Relaxed point defects in Ti2GaZr (Cmcm)

Each is one defect in a periodic cell, named by the atoms that it adds and removes. Nearby atoms may have rearranged, and its site needn't be the most stable one. Unless it was free, the lattice is the bulk crystal's, which may come from another functional.

One interstitial He atom (Ga4HeTi8Zr4), relaxed in r2SCAN with the lattice free:
17
Lattice="3.9111 -0.001 3.9108 -3.9112 -0.0004 3.9108 9.7785 -9.7433 0.0022" pbc="T T T"
Zr 5.93 -3.772 2.801
Ti 7.888 -8.686 2.881
Ga 5.932 -6.707 2.864
Ti 0.064 -1.03 2.872
Zr 2.019 -3.774 2.953
Ti 5.941 -8.674 4.835
Ti 9.835 -8.718 4.837
Zr 3.898 -5.972 4.835
Zr 7.963 -5.975 4.835
He 5.93 -4.874 4.845
Ga 0.079 -3.037 4.832
Ga 3.961 -3.036 4.832
Ti -1.888 -1.096 4.833
Ti 2.017 -1.048 4.833
Ti 7.887 -8.686 6.79
Ga 5.932 -6.711 6.81
Ti 0.064 -1.031 6.794
